Relaxed structures from a DFT study of Fe on Cu's site at the 1/2⟨110⟩ 60° dislocation in Cu (Fm-3m)

They can include metastable forms and reference structures, such as a clean host or a free molecule. Learned potentials proposed many of the starting structures, and made any amorphous part.

The defect in the dipole's cell (Cu629Fe, net moment 2.8 μB), relaxed in PBEsol with the first 423 atoms held:
630
Lattice="38.3183 0 -0.6299 1.134 24.7042 0.6525 0 0 7.559" pbc="T T T"
Cu 37.302 9.267 -0.253
Cu 34.447 11.239 -0.177
Cu 31.819 0.883 -0.057
Cu 22.924 6.986 -0.073
Cu 27.272 6.958 -0.053
Cu 31.613 7.018 -0.056
Cu 18.603 7.118 -0.092
Cu 35.933 7.139 -0.117
Cu 33.022 9.123 -0.106
Cu 30.176 11.139 -0.064
Cu 31.607 13.244 -0.091
Cu 36.321 1.027 0.007
Cu 33.232 2.956 -0.027
Cu 37.722 3.107 0.033
Cu 30.205 4.933 -0.049
Cu 34.618 5.036 -0.019
Cu 24.434 9.028 -0.037
Cu 28.729 9.04 -0.048
Cu 20.152 9.137 -0.045
Cu 25.911 11.092 -0.016
Cu 21.645 11.161 -0.004
Cu 1.882 7.311 0.271
Cu 33.239 19.514 0.436
Cu 34.638 21.572 0.59
Cu 36.044 23.65 0.636
Cu 2.519 1.179 0.718
Cu 0.779 5.183 0.729
Cu 37.773 19.651 0.664
Cu 39.147 21.733 0.676
Cu 3.948 3.23 0.837
Cu 36.519 17.538 0.844
Cu 7.054 1.239 0.867
Cu 38.01 13.446 0.908
Cu 11.574 1.232 0.953
Cu 8.514 3.272 1.002
Cu 5.376 5.264 1.049
Cu 36.582 11.314 0.997
Cu 35.155 15.408 1.004
Cu 13.071 3.241 1.051
Cu 14.624 5.216 1.125
Cu 9.965 5.306 1.124
Cu 38.073 7.225 1.056
Cu 35.164 9.186 1.094
Cu 33.741 13.292 1.095
Cu 34.068 0.947 1.237
Cu 31.001 2.902 1.207
Cu 32.408 4.977 1.225
Cu 20.756 7.04 1.176
Cu 25.098 6.959 1.198
Cu 29.444 6.98 1.209
Cu 33.777 7.071 1.185
Cu 16.478 7.215 1.163
Cu 8.213 7.37 1.197
Cu 12.332 7.409 1.169
Cu 26.582 9.021 1.222
Cu 22.288 9.067 1.22
Cu 30.876 9.075 1.191
Cu 18.027 9.23 1.212
Cu 13.807 9.441 1.219
Cu 9.595 9.493 1.25
Cu 28.043 11.108 1.226
Cu 32.311 11.181 1.15
Cu 29.481 13.21 1.22
Cu 35.471 3.026 1.258
Cu 36.843 5.107 1.274
Cu 5.38 9.435 1.33
Cu 23.778 11.107 1.253
Cu 19.519 11.247 1.256
Cu 6.79 11.538 1.327
Cu 15.279 11.455 1.26
Cu 11.032 11.574 1.276
Cu 16.753 13.47 1.3
Cu 8.23 13.638 1.325
Cu 12.496 13.624 1.302
Cu 9.696 15.72 1.333
Cu 13.987 15.659 1.337
Cu 6.839 17.767 1.347
Cu 3.883 19.775 1.335
Cu 2.234 23.81 1.326
Cu 4.005 7.338 1.35
Cu 2.533 11.462 1.442
Cu 3.964 13.57 1.393
Cu 1.111 15.571 1.445
Cu 5.401 15.675 1.358
Cu 2.503 17.683 1.365
Cu 11.186 17.778 1.36
Cu 8.288 19.837 1.367
Cu 12.703 19.811 1.406
Cu 5.296 21.849 1.355
Cu 9.753 21.882 1.421
Cu 6.732 23.905 1.412
Cu 1.119 9.351 1.524
Cu 11.227 23.913 1.505
Cu 0.26 1.11 1.93
Cu 35.528 19.575 1.856
Cu 36.899 21.653 1.904
Cu 33.785 23.576 1.852
Cu 38.3 23.733 1.927
Cu 1.669 3.186 1.986
Cu 38.663 17.619 2.031
Cu 4.785 1.219 2.052
Cu 9.318 1.248 2.18
Cu 6.231 3.251 2.2
Cu 3.078 5.236 2.17
Cu 38.716 11.397 2.162
Cu 37.29 15.494 2.156
Cu 34.39 17.446 2.242
Cu 10.794 3.279 2.294
Cu 37.302 9.267 2.267
Cu 34.447 11.239 2.343
Cu 35.876 13.363 2.262
Cu 7.662 5.286 2.365
Cu 12.299 5.29 2.387
Cu 22.924 6.986 2.447
Cu 18.603 7.118 2.427
Cu 35.933 7.139 2.403
Cu 14.389 7.326 2.424
Cu 10.282 7.41 2.438
Cu 33.022 9.123 2.414
Cu 31.607 13.244 2.429
Cu 33.018 15.344 2.383
Cu 31.819 0.883 2.463
Cu 36.321 1.027 2.526
Cu 33.232 2.956 2.492
Cu 30.205 4.933 2.47
Cu 34.618 5.036 2.501
Cu 27.272 6.958 2.466
Cu 31.613 7.018 2.463
Cu 6.117 7.343 2.503
Cu 24.434 9.028 2.483
Cu 28.729 9.04 2.472
Cu 20.152 9.137 2.475
Cu 15.915 9.339 2.473
Cu 7.49 9.461 2.54
Cu 11.7 9.499 2.49
Cu 25.911 11.092 2.504
Cu 30.176 11.139 2.456
Cu 21.645 11.161 2.515
Cu 17.398 11.351 2.517
Cu 13.156 11.537 2.525
Cu 37.722 3.107 2.552
Cu 4.665 11.505 2.634
Cu 8.911 11.566 2.556
Cu 6.098 13.609 2.611
Cu 10.362 13.648 2.569
Cu 14.627 13.561 2.56
Cu 7.548 15.706 2.6
Cu 11.843 15.705 2.593
Cu 4.669 17.732 2.61
Cu 13.359 17.744 2.632
Cu 9.011 17.784 2.611
Cu 1.675 19.72 2.579
Cu 6.086 19.815 2.609
Cu 10.493 19.836 2.647
Cu 3.066 21.799 2.589
Cu 7.524 21.876 2.647
Cu 4.482 23.87 2.623
Cu 3.256 9.406 2.669
Cu 1.828 13.517 2.715
Cu 3.254 15.63 2.651
Cu 11.98 21.866 2.709
Cu 8.982 23.918 2.724
Cu 1.882 7.311 2.79
Cu 33.239 19.514 2.956
Cu 34.638 21.572 3.11
Cu 2.519 1.179 3.238
Cu 0.779 5.183 3.249
Cu 37.773 19.651 3.183
Cu 39.147 21.733 3.195
Cu 36.044 23.65 3.156
Cu 7.054 1.239 3.387
Cu 3.948 3.23 3.357
Cu 38.01 13.446 3.427
Cu 36.519 17.538 3.364
Cu 11.574 1.232 3.472
Cu 8.514 3.272 3.521
Cu 36.582 11.314 3.517
Cu 35.155 15.408 3.524
Cu 13.071 3.241 3.571
Cu 14.624 5.216 3.644
Cu 5.376 5.264 3.569
Cu 9.965 5.306 3.644
Cu 38.073 7.225 3.576
Cu 35.164 9.186 3.614
Cu 33.741 13.292 3.615
Cu 31.001 2.902 3.727
Cu 32.408 4.977 3.744
Cu 20.756 7.04 3.696
Cu 25.098 6.959 3.718
Cu 29.444 6.98 3.729
Cu 33.777 7.071 3.705
Cu 16.478 7.215 3.683
Cu 8.213 7.37 3.717
Cu 12.332 7.409 3.689
Cu 26.582 9.021 3.741
Cu 22.288 9.067 3.739
Cu 30.876 9.075 3.711
Cu 18.027 9.23 3.732
Cu 13.807 9.441 3.739
Cu 28.043 11.108 3.746
Cu 32.311 11.181 3.669
Cu 29.481 13.21 3.74
Cu 34.068 0.947 3.757
Cu 35.471 3.026 3.777
Cu 36.843 5.107 3.793
Cu 5.38 9.435 3.849
Cu 9.595 9.493 3.769
Cu 23.778 11.107 3.772
Cu 19.519 11.247 3.776
Cu 6.79 11.538 3.847
Cu 15.279 11.455 3.779
Cu 11.032 11.574 3.796
Cu 16.753 13.47 3.819
Cu 8.23 13.638 3.844
Cu 12.496 13.624 3.822
Cu 2.234 23.81 3.846
Cu 4.005 7.338 3.87
Cu 3.964 13.57 3.913
Cu 5.401 15.675 3.878
Cu 9.696 15.72 3.853
Cu 13.987 15.659 3.857
Cu 2.503 17.683 3.885
Cu 6.839 17.767 3.866
Cu 11.186 17.778 3.88
Cu 3.883 19.775 3.854
Cu 8.288 19.837 3.887
Cu 12.703 19.811 3.925
Cu 5.296 21.849 3.875
Cu 9.753 21.882 3.941
Cu 6.732 23.905 3.932
Cu 1.119 9.351 4.043
Cu 2.533 11.462 3.961
Cu 1.111 15.571 3.965
Cu 11.227 23.913 4.024
Cu 0.26 1.11 4.449
Cu 35.528 19.575 4.376
Cu 36.899 21.653 4.424
Cu 33.785 23.576 4.372
Cu 38.3 23.733 4.447
Cu 1.669 3.186 4.505
Cu 38.663 17.619 4.55
Cu 4.785 1.219 4.571
Cu 9.318 1.248 4.7
Cu 6.231 3.251 4.719
Cu 3.078 5.236 4.69
Cu 38.716 11.397 4.681
Cu 37.29 15.494 4.676
Cu 10.794 3.279 4.814
Cu 37.302 9.267 4.786
Cu 35.876 13.363 4.781
Cu 34.39 17.446 4.762
Cu 7.662 5.286 4.885
Cu 12.299 5.29 4.907
Cu 18.603 7.118 4.947
Cu 35.933 7.139 4.922
Cu 14.389 7.326 4.943
Cu 33.022 9.123 4.934
Cu 34.447 11.239 4.862
Cu 31.607 13.244 4.948
Cu 33.018 15.344 4.902
Cu 31.819 0.883 4.982
Cu 36.321 1.027 5.046
Cu 33.232 2.956 5.012
Cu 30.205 4.933 4.99
Cu 34.618 5.036 5.02
Cu 22.924 6.986 4.966
Cu 27.272 6.958 4.986
Cu 31.613 7.018 4.983
Cu 6.117 7.343 5.022
Cu 10.282 7.41 4.958
Cu 24.434 9.028 5.003
Cu 28.729 9.04 4.992
Cu 20.152 9.137 4.994
Cu 15.915 9.339 4.992
Cu 11.7 9.499 5.01
Cu 25.911 11.092 5.023
Cu 30.176 11.139 4.975
Cu 21.645 11.161 5.035
Cu 17.398 11.351 5.037
Cu 13.156 11.537 5.045
Cu 37.722 3.107 5.072
Cu 7.49 9.461 5.06
Cu 8.911 11.566 5.076
Cu 6.098 13.609 5.131
Cu 10.362 13.648 5.089
Cu 14.627 13.561 5.08
Cu 7.548 15.706 5.12
Cu 11.843 15.705 5.113
Cu 4.669 17.732 5.129
Cu 9.011 17.784 5.13
Cu 1.675 19.72 5.099
Cu 6.086 19.815 5.129
Cu 3.066 21.799 5.109
Cu 4.482 23.87 5.142
Cu 3.256 9.406 5.188
Cu 4.665 11.505 5.153
Cu 1.828 13.517 5.234
Cu 3.254 15.63 5.17
Cu 13.359 17.744 5.151
Cu 10.493 19.836 5.167
Cu 7.524 21.876 5.167
Cu 11.98 21.866 5.229
Cu 8.982 23.918 5.244
Cu 1.882 7.311 5.31
Cu 33.239 19.514 5.476
Cu 34.638 21.571 5.63
Cu 37.773 19.651 5.703
Cu 39.147 21.733 5.715
Cu 36.044 23.65 5.675
Cu 2.519 1.179 5.758
Cu 0.779 5.183 5.768
Cu 7.054 1.239 5.907
Cu 3.948 3.23 5.877
Cu 38.01 13.446 5.947
Cu 36.519 17.538 5.883
Cu 11.574 1.232 5.992
Cu 8.514 3.272 6.041
Cu 36.582 11.314 6.036
Cu 35.155 15.408 6.043
Cu 13.071 3.241 6.09
Cu 5.376 5.264 6.088
Cu 38.073 7.225 6.096
Cu 35.164 9.186 6.133
Cu 33.741 13.292 6.134
Cu 31.001 2.902 6.247
Cu 14.624 5.216 6.164
Cu 9.965 5.306 6.164
Cu 20.756 7.04 6.215
Cu 25.098 6.959 6.237
Cu 29.444 6.98 6.249
Cu 33.777 7.071 6.224
Cu 16.478 7.215 6.202
Cu 8.213 7.37 6.236
Cu 12.332 7.409 6.209
Cu 30.876 9.075 6.231
Cu 32.311 11.181 6.189
Cu 34.068 0.947 6.277
Cu 35.471 3.026 6.297
Cu 32.408 4.977 6.264
Cu 36.843 5.107 6.313
Cu 26.582 9.021 6.261
Cu 22.288 9.067 6.259
Cu 18.027 9.23 6.251
Cu 13.807 9.441 6.258
Cu 9.595 9.493 6.289
Cu 23.778 11.107 6.292
Cu 28.043 11.108 6.265
Cu 19.519 11.247 6.296
Cu 15.279 11.455 6.299
Cu 11.032 11.574 6.316
Cu 29.481 13.21 6.259
Cu 16.753 13.47 6.339
Cu 12.496 13.624 6.342
Cu 4.005 7.338 6.389
Cu 5.38 9.435 6.369
Cu 6.79 11.538 6.367
Cu 3.964 13.57 6.433
Cu 8.23 13.638 6.364
Cu 5.401 15.675 6.397
Cu 9.696 15.72 6.373
Cu 13.987 15.659 6.377
Cu 2.503 17.683 6.404
Cu 6.839 17.767 6.386
Cu 11.186 17.778 6.4
Cu 3.883 19.775 6.374
Cu 8.288 19.837 6.406
Cu 12.703 19.811 6.445
Cu 5.296 21.849 6.395
Cu 2.234 23.81 6.365
Cu 2.533 11.462 6.481
Cu 1.111 15.571 6.484
Cu 9.753 21.882 6.461
Cu 6.732 23.905 6.452
Cu 11.227 23.913 6.544
Cu 1.119 9.351 6.563
Cu 35.528 19.575 6.895
Cu 36.899 21.653 6.944
Cu 33.785 23.576 6.892
Cu 0.26 1.11 6.969
Cu 1.669 3.186 7.025
Cu 38.3 23.733 6.966
Cu 4.785 1.219 7.091
Cu 38.663 17.619 7.07
Cu 9.318 1.248 7.22
Cu 6.231 3.251 7.239
Cu 3.078 5.236 7.209
Cu 38.716 11.397 7.201
Cu 37.29 15.494 7.196
Cu 10.794 3.279 7.334
Cu 35.876 13.363 7.301
Cu 34.39 17.446 7.281
Cu 7.662 5.286 7.405
Cu 12.299 5.29 7.426
Cu 33.018 15.344 7.422
Cu 6.117 7.343 7.542
Cu 14.389 7.326 7.463
Cu 10.282 7.41 7.478
Cu 15.915 9.339 7.512
Cu 11.7 9.499 7.53
Cu 7.49 9.461 7.58
Cu 17.398 11.351 7.556
Cu 13.156 11.537 7.565
Cu 8.911 11.566 7.595
Cu 10.362 13.648 7.61
Cu 14.627 13.561 7.599
Cu 7.548 15.706 7.64
Cu 11.843 15.705 7.633
Cu 4.669 17.732 7.649
Cu 1.675 19.72 7.619
Cu 6.086 19.815 7.648
Cu 3.066 21.799 7.628
Cu 3.256 9.406 7.708
Cu 4.665 11.505 7.673
Cu 6.098 13.609 7.651
Cu 3.254 15.63 7.69
Cu 13.359 17.744 7.671
Cu 9.011 17.784 7.651
Cu 10.493 19.836 7.686
Cu 7.524 21.876 7.688
Cu 11.98 21.866 7.75
Cu 4.482 23.87 7.662
Cu 1.828 13.517 7.754
Cu 8.982 23.918 7.763
Cu 18.339 0.992 -0.263
Cu 22.832 0.849 -0.229
Cu 27.319 0.823 -0.156
Cu 19.852 2.97 -0.183
Cu 24.317 2.868 -0.147
Cu 28.772 2.868 -0.083
Cu 25.798 4.902 -0.086
Cu 21.376 4.966 -0.121
Cu 16.905 5.121 -0.135
Cu 23.116 13.189 0.03
Cu 27.361 13.18 -0.006
Cu 28.777 15.287 0.006
Cu 30.151 17.4 0.035
Cu 24.568 15.238 0.063
Cu 20.353 15.375 0.083
Cu 25.974 17.338 0.116
Cu 21.869 17.388 0.132
Cu 24.024 19.438 0.171
Cu 28.649 19.46 0.201
Cu 25.512 21.459 0.267
Cu 22.477 23.545 0.327
Cu 30.079 21.494 0.378
Cu 26.987 23.493 0.387
Cu 31.523 23.529 0.525
Cu 20.588 0.908 1.013
Cu 16.083 1.089 0.986
Cu 25.073 0.822 1.061
Cu 22.087 2.906 1.091
Cu 26.544 2.857 1.143
Cu 17.604 3.058 1.067
Cu 19.15 5.036 1.128
Cu 29.57 0.842 1.157
Cu 23.59 4.921 1.155
Cu 28.003 4.906 1.194
Cu 30.891 15.311 1.211
Cu 32.265 17.403 1.168
Cu 25.24 13.164 1.276
Cu 20.992 13.262 1.296
Cu 22.46 15.279 1.336
Cu 26.673 15.254 1.302
Cu 18.243 15.486 1.345
Cu 23.922 17.318 1.388
Cu 28.05 17.378 1.352
Cu 19.79 17.5 1.394
Cu 15.524 17.684 1.383
Cu 26.355 19.439 1.435
Cu 21.694 19.502 1.432
Cu 17.148 19.687 1.429
Cu 30.936 19.482 1.532
Cu 23.238 21.484 1.507
Cu 18.698 21.66 1.492
Cu 14.21 21.822 1.469
Cu 15.714 23.816 1.549
Cu 27.798 21.473 1.568
Cu 24.729 23.501 1.611
Cu 20.219 23.629 1.574
Cu 32.364 21.517 1.749
Cu 29.253 23.506 1.707
Cu 13.827 1.177 2.232
Cu 22.831 0.849 2.29
Cu 18.338 0.992 2.258
Cu 19.849 2.975 2.336
Cu 15.343 3.156 2.32
Cu 27.32 0.824 2.364
Cu 24.317 2.868 2.373
Cu 28.773 2.868 2.437
Cu 25.798 4.902 2.434
Cu 21.376 4.965 2.399
Cu 16.905 5.121 2.384
Cu 23.116 13.189 2.549
Cu 27.361 13.179 2.514
Cu 28.778 15.287 2.526
Cu 18.872 13.364 2.559
Cu 24.569 15.233 2.583
Cu 20.353 15.375 2.602
Cu 16.121 15.583 2.602
Cu 25.974 17.341 2.635
Cu 30.151 17.4 2.555
Cu 21.869 17.39 2.652
Cu 17.672 17.601 2.65
Cu 24.026 19.44 2.69
Cu 28.652 19.46 2.72
Cu 19.402 19.598 2.692
Cu 14.919 19.761 2.68
Cu 16.446 21.751 2.743
Cu 25.516 21.459 2.789
Cu 20.963 21.561 2.758
Cu 22.475 23.547 2.848
Cu 17.964 23.726 2.822
Cu 13.469 23.881 2.792
Cu 30.083 21.494 2.898
Cu 26.987 23.492 2.907
Cu 31.523 23.529 3.045
Cu 20.587 0.911 3.528
Cu 16.083 1.089 3.505
Cu 25.073 0.823 3.58
Cu 22.088 2.905 3.611
Cu 17.604 3.058 3.587
Cu 19.151 5.035 3.649
Cu 29.57 0.842 3.677
Cu 26.544 2.857 3.663
Cu 23.59 4.921 3.674
Cu 28.003 4.907 3.713
Cu 30.891 15.312 3.731
Cu 32.265 17.403 3.687
Cu 25.24 13.163 3.797
Cu 20.992 13.262 3.815
Cu 26.672 15.254 3.819
Cu 22.46 15.279 3.855
Cu 18.243 15.486 3.864
Cu 23.922 17.322 3.904
Cu 28.051 17.379 3.872
Cu 19.79 17.501 3.914
Cu 15.524 17.684 3.902
Cu 17.148 19.687 3.948
Cu 26.356 19.438 3.955
Cu 21.693 19.502 3.951
Cu 23.237 21.485 4.03
Cu 18.698 21.66 4.01
Cu 14.21 21.822 3.99
Cu 30.936 19.482 4.052
Cu 27.799 21.473 4.085
Cu 24.729 23.501 4.129
Cu 20.22 23.629 4.093
Cu 15.713 23.816 4.069
Cu 29.252 23.505 4.226
Cu 32.363 21.517 4.269
Cu 22.832 0.85 4.81
Cu 18.339 0.992 4.777
Cu 13.828 1.177 4.751
Cu 15.343 3.156 4.84
Cu 27.319 0.823 4.883
Cu 24.316 2.868 4.893
Cu 19.851 2.97 4.856
Cu 21.376 4.966 4.919
Cu 16.904 5.121 4.904
Cu 28.772 2.868 4.956
Cu 25.798 4.902 4.953
Cu 27.36 13.181 5.033
Cu 28.777 15.287 5.046
Cu 23.116 13.189 5.069
Cu 18.872 13.364 5.078
Cu 24.568 15.239 5.102
Cu 20.353 15.375 5.122
Cu 16.121 15.583 5.122
Cu 30.151 17.4 5.075
Cu 25.975 17.338 5.154
Cu 21.869 17.387 5.171
Cu 17.672 17.601 5.17
Cu 24.024 19.442 5.212
Cu 28.649 19.46 5.24
Cu 19.4 19.597 5.212
Cu 14.919 19.761 5.2
Cu 25.513 21.459 5.309
Cu 20.968 21.562 5.278
Cu 16.449 21.751 5.262
Cu 17.965 23.726 5.341
Cu 13.468 23.881 5.311
Cu 30.079 21.494 5.418
Cu 22.476 23.549 5.366
Cu 26.988 23.493 5.427
Cu 31.522 23.529 5.564
Cu 16.084 1.089 6.025
Cu 25.077 0.827 6.1
Cu 20.589 0.907 6.051
Cu 22.088 2.906 6.131
Cu 17.604 3.058 6.106
Cu 29.57 0.842 6.197
Cu 26.547 2.86 6.182
Cu 23.59 4.921 6.194
Cu 28.004 4.908 6.233
Cu 19.151 5.034 6.169
Cu 32.265 17.403 6.207
Cu 25.24 13.165 6.316
Cu 20.992 13.263 6.335
Cu 26.672 15.254 6.34
Cu 30.891 15.311 6.25
Cu 22.461 15.279 6.375
Cu 18.242 15.485 6.384
Cu 23.922 17.323 6.425
Cu 28.049 17.38 6.392
Cu 19.789 17.498 6.433
Cu 15.524 17.684 6.422
Cu 26.355 19.437 6.475
Cu 21.691 19.502 6.47
Cu 17.147 19.687 6.468
Fe 23.238 21.486 6.549
Cu 18.699 21.659 6.531
Cu 14.211 21.822 6.509
Cu 30.936 19.481 6.572
Cu 27.797 21.473 6.606
Cu 24.731 23.502 6.649
Cu 20.219 23.629 6.613
Cu 15.713 23.816 6.588
Cu 29.253 23.506 6.746
Cu 32.362 21.517 6.789
Cu 13.828 1.177 7.271
Cu 15.343 3.156 7.359
Cu 18.872 13.364 7.598
Cu 16.121 15.583 7.642
Cu 17.672 17.602 7.69
Cu 19.4 19.597 7.732
Cu 14.919 19.761 7.72
Cu 20.966 21.561 7.797
Cu 16.449 21.751 7.782
Cu 13.468 23.881 7.831
Cu 17.965 23.726 7.861
